Relaxed crystal structures

Ti2Se (Pnnm), relaxed in PBEsol:
{"group": "Pnnm", "cell": {"a": 11.606, "b": 14.355, "c": 3.402}, "sites": [["Ti", "4g", 0.0294, 0.1088, 0], ["Ti", "4g", 0.0858, 0.5766, 0], ["Ti", "4g", 0.3122, 0.7057, 0], ["Ti", "4g", 0.3542, 0.4799, 0], ["Ti", "4g", 0.3853, 0.9259, 0], ["Ti", "4g", 0.4091, 0.2395, 0], ["Se", "4g", 0.0681, 0.2945, 0], ["Se", "4g", 0.1874, 0.85, 0], ["Se", "4g", 0.2552, 0.0864, 0]]}
